Relaxed surfaces of ZnRh2Te (P4/nmm)

Miller indices refer to the conventional cell with roughly a = 4.1 Å, c = 8.8 Å. A slab's termination, or an adsorbate's site, needn't be the most stable one. Unless it was free, the lattice is the bulk crystal's, which may come from another functional.

A (001) slab (4 Rh, 2 Te and 2 Zn atoms), relaxed in RPBE:
8
Lattice="4.0379 0 0 0 4.0379 0 0 0 21.0327" pbc="T T F"
Te 2.019 0 7.138
Rh 0 0 8.766
Rh 2.019 2.019 8.766
Zn 0 2.019 10.41
Zn 2.019 0 10.623
Rh 0 0 12.267
Rh 2.019 2.019 12.267
Te 0 2.019 13.895

A (001) slab with H added as an adsorbate (1 H, 16 Rh, 8 Te and 8 Zn atoms), relaxed in RPBE with the first 16 atoms held:
33
Lattice="8.0757 0 0 0 8.0757 0 0 0 21.0327" pbc="T T F"
Te 2.019 0 5.888
Te 6.057 0 5.888
Te 2.019 4.038 5.888
Te 6.057 4.038 5.888
Rh 0 0 7.516
Rh 4.038 0 7.516
Rh 2.019 2.019 7.516
Rh 6.057 2.019 7.516
Rh 0 4.038 7.516
Rh 4.038 4.038 7.516
Rh 2.019 6.057 7.516
Rh 6.057 6.057 7.516
Zn 0 2.019 9.16
Zn 4.038 2.019 9.16
Zn 0 6.057 9.16
Zn 4.038 6.057 9.16
Zn 2.016 4.041 9.292
Zn 2.019 0.003 9.377
Zn 6.053 4.038 9.377
Zn 6.06 8.072 9.37
Rh 0.011 0.002 11.014
Rh 4.033 0.001 11.005
Rh 6.056 2.023 11.005
Rh 0.013 4.037 11.039
Rh 2.02 6.044 11.039
Rh 6.055 6.046 11.014
Rh 2.02 2.043 11.065
Rh 4.014 4.037 11.065
H 2.158 3.899 11.3
Te 4.083 1.974 12.667
Te 8.035 1.994 12.661
Te 4.063 6.097 12.661
Te 8.053 6.08 12.654

A (001) slab with O2H added as an adsorbate (1 H, 2 O, 16 Rh, 8 Te and 8 Zn atoms), relaxed in RPBE with the first 16 atoms held:
35
Lattice="8.0757 0 0 0 8.0757 0 0 0 21.0327" pbc="T T F"
Te 2.019 0 5.888
Te 6.057 0 5.888
Te 2.019 4.038 5.888
Te 6.057 4.038 5.888
Rh 0 0 7.516
Rh 4.038 0 7.516
Rh 2.019 2.019 7.516
Rh 6.057 2.019 7.516
Rh 0 4.038 7.516
Rh 4.038 4.038 7.516
Rh 2.019 6.057 7.516
Rh 6.057 6.057 7.516
Zn 0 2.019 9.16
Zn 4.038 2.019 9.16
Zn 0 6.057 9.16
Zn 4.038 6.057 9.16
Zn 6.055 0.002 9.382
Zn 2.016 4.043 9.382
Zn 6.056 4.039 9.375
Zn 2.017 8.073 9.379
Rh 8.074 0.008 11.025
Rh 2.014 2.019 11.009
Rh 6.064 2.025 11.019
Rh 4.042 4.037 11.021
Rh 8.068 4.025 11.027
Rh 2.025 6.056 11.026
Rh 6.058 6.054 11.022
Rh 4.037 8.07 11.023
Te 4.029 2.014 12.644
Te 0.001 6.059 12.645
Te 0.05 1.98 12.699
Te 4.045 6.052 12.657
O 1.422 0.943 14.326
O 1.183 1.461 15.651
H 0.65 0.745 16.048

A (001) slab (16 Rh, 8 Te and 8 Zn atoms), relaxed in RPBE with the first 16 atoms held:
32
Lattice="8.0757 0 0 0 8.0757 0 0 0 21.0327" pbc="T T F"
Te 2.019 0 5.888
Te 6.057 0 5.888
Te 2.019 4.038 5.888
Te 6.057 4.038 5.888
Rh 0 0 7.516
Rh 4.038 0 7.516
Rh 2.019 2.019 7.516
Rh 6.057 2.019 7.516
Rh 0 4.038 7.516
Rh 4.038 4.038 7.516
Rh 2.019 6.057 7.516
Rh 6.057 6.057 7.516
Zn 0 2.019 9.16
Zn 4.038 2.019 9.16
Zn 0 6.057 9.16
Zn 4.038 6.057 9.16
Zn 2.017 0.002 9.374
Zn 6.056 0 9.373
Zn 2.018 4.039 9.373
Zn 6.054 4.042 9.37
Rh 4.036 0.002 11.015
Rh 8.072 0.002 11.018
Rh 2.018 2.022 11.022
Rh 6.054 2.022 11.013
Rh 4.034 4.042 11.018
Rh 8.074 4.041 11.012
Rh 2.016 6.061 11.014
Rh 6.053 6.059 11.019
Te 4.041 2.021 12.64
Te 8.072 2.022 12.639
Te 4.032 6.062 12.641
Te 8.074 6.056 12.64
